Relaxed surfaces of Cd3B2O6 (Pnnm)

Miller indices refer to the conventional cell with roughly a = 6.0 Å, b = 4.8 Å, c = 9.0 Å. A slab's termination, or an adsorbate's site, needn't be the most stable one. Unless it was free, the lattice is the bulk crystal's, which may come from another functional.

A (101) slab (8 B, 12 Cd and 24 O atoms), relaxed in r2SCAN:
44
Lattice="4.7889 0 0 0 10.8411 0 0 0 22.8569" pbc="T T F"
O 3.545 1.013 7.293
O 3.638 6.434 7.293
O 0.604 2.549 7.372
O 1.79 7.97 7.372
B 0.049 1.308 7.633
Cd 4.679 4.568 7.56
B 2.346 6.729 7.633
Cd 2.505 9.989 7.56
O 0.836 0.408 8.364
O 1.558 5.828 8.364
Cd 2.341 2.23 8.787
Cd 0.053 7.65 8.787
O 3.817 3.88 9.479
O 3.366 9.3 9.479
B 4.574 2.98 10.232
B 2.61 8.4 10.232
O 1.115 3.184 10.488
Cd 2.315 5.224 10.523
O 1.279 8.604 10.488
Cd 0.079 10.645 10.523
O 3.906 1.816 10.601
O 3.277 7.237 10.601
O 1.512 0.29 12.256
Cd 2.474 2.302 12.334
O 0.883 5.71 12.256
Cd 4.71 7.723 12.334
O 3.674 4.343 12.369
O 3.51 9.764 12.369
B 0.215 4.547 12.625
B 2.179 9.968 12.625
O 0.972 3.647 13.377
O 1.423 9.068 13.377
Cd 2.448 5.297 14.07
Cd 4.736 10.718 14.07
O 3.231 1.698 14.493
O 3.952 7.119 14.493
B 2.443 0.798 15.224
B 4.74 6.219 15.224
Cd 0.11 2.958 15.297
Cd 2.284 8.379 15.297
O 4.184 4.977 15.484
O 2.999 10.398 15.484
O 1.151 1.093 15.564
O 1.243 6.513 15.564

A (101) slab with H added as an adsorbate (16 B, 24 Cd, 1 H and 48 O atoms), relaxed in r2SCAN with the first 48 atoms held:
89
Lattice="9.5777 0 0 0 10.8411 0 0 0 22.8569" pbc="T T F"
O 3.545 1.013 6.043
O 8.334 1.013 6.043
O 3.638 6.434 6.043
O 8.427 6.434 6.043
O 0.604 2.549 6.122
O 5.393 2.549 6.122
O 1.79 7.97 6.122
O 6.579 7.97 6.122
Cd 4.679 4.568 6.31
Cd 9.467 4.568 6.31
Cd 2.505 9.989 6.31
Cd 7.294 9.989 6.31
B 0.049 1.308 6.383
B 4.838 1.308 6.383
B 2.346 6.729 6.383
B 7.134 6.729 6.383
O 0.836 0.408 7.114
O 5.625 0.408 7.114
O 1.558 5.828 7.114
O 6.347 5.828 7.114
Cd 2.341 2.23 7.537
Cd 7.13 2.23 7.537
Cd 0.053 7.65 7.537
Cd 4.842 7.65 7.537
O 3.817 3.88 8.229
O 8.606 3.88 8.229
O 3.366 9.3 8.229
O 8.155 9.3 8.229
B 4.574 2.98 8.982
B 9.362 2.98 8.982
B 2.61 8.4 8.982
B 7.399 8.4 8.982
O 1.115 3.184 9.238
O 5.904 3.184 9.238
O 1.279 8.604 9.238
O 6.068 8.604 9.238
Cd 2.315 5.224 9.273
Cd 7.104 5.224 9.273
Cd 0.079 10.645 9.273
Cd 4.868 10.645 9.273
O 3.906 1.816 9.351
O 8.695 1.816 9.351
O 3.277 7.237 9.351
O 8.066 7.237 9.351
O 1.512 0.29 11.006
O 6.3 0.29 11.006
O 0.883 5.71 11.006
O 5.672 5.71 11.006
Cd 2.461 2.317 11.068
Cd 7.248 2.312 11.069
O 3.668 4.344 11.13
O 8.46 4.35 11.142
Cd 4.717 7.727 11.08
Cd 9.511 7.72 11.069
O 8.284 9.744 11.082
O 3.526 9.788 11.151
B 5 4.547 11.38
B 0.211 4.557 11.389
B 2.195 9.978 11.389
B 6.959 9.962 11.362
O 5.756 3.646 12.133
O 1.44 9.086 12.148
O 6.222 9.073 12.144
O 0.965 3.655 12.163
Cd 9.498 10.724 12.703
Cd 2.453 5.295 12.849
Cd 7.216 5.361 12.802
Cd 4.745 10.721 12.837
O 3.952 7.133 13.235
O 8.761 7.191 13.229
O 3.191 1.715 13.337
O 8.094 1.687 13.25
B 7.299 0.799 14.008
B 4.745 6.249 13.986
B 9.506 6.279 13.985
Cd 2.291 8.364 14.046
Cd 4.945 2.986 14.075
Cd 0.021 3.063 14.059
Cd 7.093 8.42 14.075
B 2.576 0.84 14.182
O 5.994 1.084 14.302
O 4.197 5.007 14.255
O 8.894 5.074 14.276
O 1.23 6.517 14.332
O 6.031 6.56 14.327
O 7.9 10.427 14.308
O 2.986 10.41 14.383
O 1.4 1.333 14.853
H 1.026 0.676 15.457

A (101) slab with H added as an adsorbate (16 B, 24 Cd, 1 H and 48 O atoms), relaxed in r2SCAN with the first 48 atoms held:
89
Lattice="9.5777 0 0 0 10.8411 0 0 0 22.8569" pbc="T T F"
O 3.545 1.013 6.043
O 8.334 1.013 6.043
O 3.638 6.434 6.043
O 8.427 6.434 6.043
O 0.604 2.549 6.122
O 5.393 2.549 6.122
O 1.79 7.97 6.122
O 6.579 7.97 6.122
Cd 4.679 4.568 6.31
Cd 9.467 4.568 6.31
Cd 2.505 9.989 6.31
Cd 7.294 9.989 6.31
B 0.049 1.308 6.383
B 4.838 1.308 6.383
B 2.346 6.729 6.383
B 7.134 6.729 6.383
O 0.836 0.408 7.114
O 5.625 0.408 7.114
O 1.558 5.828 7.114
O 6.347 5.828 7.114
Cd 2.341 2.23 7.537
Cd 7.13 2.23 7.537
Cd 0.053 7.65 7.537
Cd 4.842 7.65 7.537
O 3.817 3.88 8.229
O 8.606 3.88 8.229
O 3.366 9.3 8.229
O 8.155 9.3 8.229
B 4.574 2.98 8.982
B 9.362 2.98 8.982
B 2.61 8.4 8.982
B 7.399 8.4 8.982
O 1.115 3.184 9.238
O 5.904 3.184 9.238
O 1.279 8.604 9.238
O 6.068 8.604 9.238
Cd 2.315 5.224 9.273
Cd 7.104 5.224 9.273
Cd 0.079 10.645 9.273
Cd 4.868 10.645 9.273
O 3.906 1.816 9.351
O 8.695 1.816 9.351
O 3.277 7.237 9.351
O 8.066 7.237 9.351
O 1.512 0.29 11.006
O 6.3 0.29 11.006
O 0.883 5.71 11.006
O 5.672 5.71 11.006
Cd 2.449 2.323 11.102
Cd 7.255 2.308 11.085
O 3.656 4.358 11.138
Cd 4.711 7.728 11.071
Cd 9.533 7.733 11.05
O 3.527 9.781 11.11
O 8.303 9.758 11.094
O 8.442 4.381 11.185
B 0.199 4.584 11.429
B 4.99 4.552 11.383
B 2.196 9.978 11.366
B 6.975 9.959 11.359
O 5.746 3.652 12.139
O 1.463 9.059 12.124
O 6.225 9.057 12.11
O 0.927 3.709 12.242
Cd 7.224 5.341 12.795
Cd 9.519 10.639 12.823
Cd 4.785 10.795 12.76
Cd 2.424 5.326 12.869
O 8.033 1.623 13.184
O 3.216 1.72 13.245
O 3.971 7.105 13.233
O 8.727 7.114 13.195
B 2.508 0.759 13.981
B 7.237 0.775 13.976
B 4.737 6.206 13.982
Cd 2.417 8.473 14.045
Cd 0.11 2.799 14.087
Cd 4.894 2.969 14.073
B 9.516 6.518 14.146
Cd 7 8.392 14.061
O 1.195 0.914 14.308
O 5.965 1.115 14.331
O 4.159 4.988 14.278
O 6.042 6.486 14.306
O 3.182 10.424 14.27
O 7.776 10.371 14.262
O 1.256 6.703 14.356
O 8.846 5.526 14.907
H 9.415 5.193 15.613

A (101) slab with H added as an adsorbate (16 B, 24 Cd, 1 H and 48 O atoms, net moment 1 μB), relaxed in r2SCAN with the first 48 atoms held:
89
Lattice="9.5777 0 0 0 10.8411 0 0 0 22.8569" pbc="T T F"
O 3.545 1.013 6.043
O 8.334 1.013 6.043
O 3.638 6.434 6.043
O 8.427 6.434 6.043
O 0.604 2.549 6.122
O 5.393 2.549 6.122
O 1.79 7.97 6.122
O 6.579 7.97 6.122
Cd 4.679 4.568 6.31
Cd 9.467 4.568 6.31
Cd 2.505 9.989 6.31
Cd 7.294 9.989 6.31
B 0.049 1.308 6.383
B 4.838 1.308 6.383
B 2.346 6.729 6.383
B 7.134 6.729 6.383
O 0.836 0.408 7.114
O 5.625 0.408 7.114
O 1.558 5.828 7.114
O 6.347 5.828 7.114
Cd 2.341 2.23 7.537
Cd 7.13 2.23 7.537
Cd 0.053 7.65 7.537
Cd 4.842 7.65 7.537
O 3.817 3.88 8.229
O 8.606 3.88 8.229
O 3.366 9.3 8.229
O 8.155 9.3 8.229
B 4.574 2.98 8.982
B 9.362 2.98 8.982
B 2.61 8.4 8.982
B 7.399 8.4 8.982
O 1.115 3.184 9.238
O 5.904 3.184 9.238
O 1.279 8.604 9.238
O 6.068 8.604 9.238
Cd 2.315 5.224 9.273
Cd 7.104 5.224 9.273
Cd 0.079 10.645 9.273
Cd 4.868 10.645 9.273
O 3.906 1.816 9.351
O 8.695 1.816 9.351
O 3.277 7.237 9.351
O 8.066 7.237 9.351
O 1.512 0.29 11.006
O 6.3 0.29 11.006
O 0.883 5.71 11.006
O 5.672 5.71 11.006
Cd 9.541 7.739 11.038
Cd 2.439 2.321 11.115
Cd 7.279 2.312 11.114
O 3.661 4.347 11.146
Cd 4.705 7.725 11.073
O 3.533 9.788 11.097
O 8.301 9.764 11.071
O 8.437 4.396 11.197
B 6.976 9.957 11.346
B 0.199 4.581 11.441
B 4.995 4.551 11.389
B 2.203 9.98 11.36
O 6.227 9.05 12.091
O 1.477 9.057 12.112
O 0.915 3.696 12.249
O 5.757 3.66 12.151
Cd 4.809 10.797 12.748
Cd 7.228 5.356 12.807
Cd 9.507 10.621 12.808
Cd 2.402 5.295 12.886
O 8.078 1.638 13.191
O 3.935 7.081 13.205
O 8.716 7.252 13.154
O 3.221 1.678 13.253
B 2.539 0.684 13.979
B 7.256 0.802 13.961
B 4.716 6.205 13.963
Cd 2.4 8.458 14.042
Cd 4.873 2.967 14.067
B 9.475 6.57 14.069
Cd 6.967 8.421 14.067
Cd 0.211 2.736 14.221
O 7.765 10.384 14.249
O 1.224 0.792 14.288
O 5.982 1.148 14.305
O 4.155 4.984 14.275
O 6.014 6.513 14.284
O 1.215 6.697 14.315
O 3.25 10.371 14.272
O 8.733 5.566 14.733
H 9.271 5 15.309

A (101) slab (16 B, 24 Cd and 48 O atoms), relaxed in r2SCAN with the first 48 atoms held:
88
Lattice="9.5777 0 0 0 10.8411 0 0 0 22.8569" pbc="T T F"
O 3.545 1.013 6.043
O 8.334 1.013 6.043
O 3.638 6.434 6.043
O 8.427 6.434 6.043
O 0.604 2.549 6.122
O 5.393 2.549 6.122
O 1.79 7.97 6.122
O 6.579 7.97 6.122
Cd 4.679 4.568 6.31
Cd 9.467 4.568 6.31
Cd 2.505 9.989 6.31
Cd 7.294 9.989 6.31
B 0.049 1.308 6.383
B 4.838 1.308 6.383
B 2.346 6.729 6.383
B 7.134 6.729 6.383
O 0.836 0.408 7.114
O 5.625 0.408 7.114
O 1.558 5.828 7.114
O 6.347 5.828 7.114
Cd 2.341 2.23 7.537
Cd 7.13 2.23 7.537
Cd 0.053 7.65 7.537
Cd 4.842 7.65 7.537
O 3.817 3.88 8.229
O 8.606 3.88 8.229
O 3.366 9.3 8.229
O 8.155 9.3 8.229
B 4.574 2.98 8.982
B 9.362 2.98 8.982
B 2.61 8.4 8.982
B 7.399 8.4 8.982
O 1.115 3.184 9.238
O 5.904 3.184 9.238
O 1.279 8.604 9.238
O 6.068 8.604 9.238
Cd 2.315 5.224 9.273
Cd 7.104 5.224 9.273
Cd 0.079 10.645 9.273
Cd 4.868 10.645 9.273
O 3.906 1.816 9.351
O 8.695 1.816 9.351
O 3.277 7.237 9.351
O 8.066 7.237 9.351
O 1.512 0.29 11.006
O 6.3 0.29 11.006
O 0.883 5.71 11.006
O 5.672 5.71 11.006
Cd 2.472 2.302 11.08
Cd 7.262 2.302 11.082
O 3.674 4.343 11.118
O 8.463 4.342 11.116
Cd 4.71 7.722 11.082
Cd 9.499 7.722 11.081
O 3.509 9.763 11.118
O 8.297 9.763 11.118
B 0.215 4.546 11.372
B 5.004 4.547 11.374
B 2.179 9.967 11.373
B 6.967 9.967 11.373
O 0.972 3.645 12.123
O 5.761 3.646 12.125
O 1.422 9.067 12.125
O 6.21 9.067 12.125
Cd 2.448 5.297 12.816
Cd 7.238 5.297 12.815
Cd 4.734 10.72 12.814
Cd 9.521 10.716 12.815
O 3.229 1.698 13.24
O 8.017 1.697 13.24
O 3.952 7.117 13.241
O 8.744 7.118 13.24
B 2.441 0.797 13.97
B 7.231 0.797 13.973
Cd 0.11 2.957 14.039
Cd 4.898 2.957 14.041
B 4.741 6.217 13.972
B 9.53 6.217 13.971
Cd 2.284 8.377 14.041
Cd 7.075 8.379 14.042
O 4.185 4.976 14.232
O 8.973 4.976 14.229
O 2.997 10.397 14.23
O 7.788 10.398 14.233
O 1.148 1.092 14.308
O 5.938 1.09 14.312
O 1.244 6.51 14.314
O 6.033 6.513 14.31

A (101) slab (16 B, 24 Cd and 48 O atoms), relaxed in HSE06+D4 with the first 48 atoms held:
88
Lattice="9.5777 0 0 0 10.8411 0 0 0 22.8569" pbc="T T F"
O 3.545 1.013 6.043
O 8.334 1.013 6.043
O 3.638 6.434 6.043
O 8.427 6.434 6.043
O 0.604 2.549 6.122
O 5.393 2.549 6.122
O 1.79 7.97 6.122
O 6.579 7.97 6.122
Cd 4.679 4.568 6.31
Cd 9.467 4.568 6.31
Cd 2.505 9.989 6.31
Cd 7.294 9.989 6.31
B 0.049 1.308 6.383
B 4.838 1.308 6.383
B 2.346 6.729 6.383
B 7.134 6.729 6.383
O 0.836 0.408 7.114
O 5.625 0.408 7.114
O 1.558 5.828 7.114
O 6.347 5.828 7.114
Cd 2.341 2.23 7.537
Cd 7.13 2.23 7.537
Cd 0.053 7.65 7.537
Cd 4.842 7.65 7.537
O 3.817 3.88 8.229
O 8.606 3.88 8.229
O 3.366 9.3 8.229
O 8.155 9.3 8.229
B 4.574 2.98 8.982
B 9.362 2.98 8.982
B 2.61 8.4 8.982
B 7.399 8.4 8.982
O 1.115 3.184 9.238
O 5.904 3.184 9.238
O 1.279 8.604 9.238
O 6.068 8.604 9.238
Cd 2.315 5.224 9.273
Cd 7.104 5.224 9.273
Cd 0.079 10.645 9.273
Cd 4.868 10.645 9.273
O 3.906 1.816 9.351
O 8.695 1.816 9.351
O 3.277 7.237 9.351
O 8.066 7.237 9.351
O 1.512 0.29 11.006
O 6.3 0.29 11.006
O 0.883 5.71 11.006
O 5.672 5.71 11.006
Cd 2.468 2.298 11.062
Cd 7.257 2.298 11.062
O 3.686 4.337 11.099
O 8.475 4.337 11.099
Cd 4.716 7.718 11.062
Cd 9.504 7.718 11.062
O 3.498 9.758 11.099
O 8.286 9.758 11.099
B 0.221 4.544 11.358
B 5.01 4.544 11.358
B 2.174 9.965 11.358
B 6.962 9.965 11.358
O 0.982 3.647 12.101
O 5.77 3.647 12.101
O 1.413 9.067 12.101
O 6.202 9.067 12.101
Cd 2.453 5.296 12.782
Cd 7.242 5.296 12.782
Cd 4.731 10.717 12.782
Cd 9.519 10.717 12.782
O 3.238 1.689 13.196
O 8.027 1.689 13.196
O 3.946 7.109 13.196
O 8.734 7.109 13.196
B 2.445 0.794 13.922
B 7.234 0.794 13.922
B 4.738 6.215 13.922
B 9.527 6.215 13.922
Cd 0.099 2.953 13.991
Cd 4.888 2.953 13.991
Cd 2.296 8.373 13.991
Cd 7.084 8.373 13.991
O 4.189 4.976 14.184
O 8.977 4.976 14.184
O 2.995 10.396 14.184
O 7.784 10.396 14.184
O 1.157 1.097 14.251
O 5.946 1.097 14.251
O 1.237 6.518 14.251
O 6.026 6.518 14.251

A (101) slab with H added as an adsorbate (16 B, 24 Cd, 1 H and 48 O atoms, net moment 1 μB), relaxed in HSE06+D4 with the first 48 atoms held:
89
Lattice="9.5777 0 0 0 10.8411 0 0 0 22.8569" pbc="T T F"
O 3.545 1.013 6.043
O 8.334 1.013 6.043
O 3.638 6.434 6.043
O 8.427 6.434 6.043
O 0.604 2.549 6.122
O 5.393 2.549 6.122
O 1.79 7.97 6.122
O 6.579 7.97 6.122
Cd 4.679 4.568 6.31
Cd 9.467 4.568 6.31
Cd 2.505 9.989 6.31
Cd 7.294 9.989 6.31
B 0.049 1.308 6.383
B 4.838 1.308 6.383
B 2.346 6.729 6.383
B 7.134 6.729 6.383
O 0.836 0.408 7.114
O 5.625 0.408 7.114
O 1.558 5.828 7.114
O 6.347 5.828 7.114
Cd 2.341 2.23 7.537
Cd 7.13 2.23 7.537
Cd 0.053 7.65 7.537
Cd 4.842 7.65 7.537
O 3.817 3.88 8.229
O 8.606 3.88 8.229
O 3.366 9.3 8.229
O 8.155 9.3 8.229
B 4.574 2.98 8.982
B 9.362 2.98 8.982
B 2.61 8.4 8.982
B 7.399 8.4 8.982
O 1.115 3.184 9.238
O 5.904 3.184 9.238
O 1.279 8.604 9.238
O 6.068 8.604 9.238
Cd 2.315 5.224 9.273
Cd 7.104 5.224 9.273
Cd 0.079 10.645 9.273
Cd 4.868 10.645 9.273
O 3.906 1.816 9.351
O 8.695 1.816 9.351
O 3.277 7.237 9.351
O 8.066 7.237 9.351
O 1.512 0.29 11.006
O 6.3 0.29 11.006
O 0.883 5.71 11.006
O 5.672 5.71 11.006
Cd 9.547 7.733 11.02
Cd 2.434 2.316 11.095
Cd 7.277 2.308 11.1
O 3.672 4.341 11.129
Cd 4.708 7.72 11.054
O 3.523 9.785 11.08
O 8.291 9.76 11.056
O 8.445 4.396 11.189
B 2.198 9.978 11.345
B 6.97 9.955 11.331
B 5 4.548 11.373
B 0.203 4.579 11.43
O 5.765 3.66 12.127
O 6.218 9.049 12.067
O 1.468 9.058 12.089
O 0.922 3.694 12.225
Cd 4.803 10.789 12.719
Cd 7.229 5.364 12.769
Cd 9.503 10.626 12.774
Cd 2.405 5.287 12.856
O 8.711 7.242 13.117
O 8.083 1.629 13.157
O 3.229 1.668 13.213
O 3.927 7.07 13.164
B 2.539 0.681 13.933
B 7.256 0.797 13.916
B 4.715 6.201 13.915
Cd 4.867 2.96 14.018
B 9.473 6.569 14.031
Cd 2.409 8.448 13.991
Cd 6.977 8.416 14.02
O 1.229 0.8 14.236
O 5.985 1.149 14.248
Cd 0.208 2.732 14.188
O 4.162 4.98 14.228
O 6.007 6.519 14.226
O 3.239 10.366 14.226
O 7.759 10.381 14.205
O 1.212 6.699 14.26
O 8.737 5.583 14.714
H 9.284 5.021 15.281
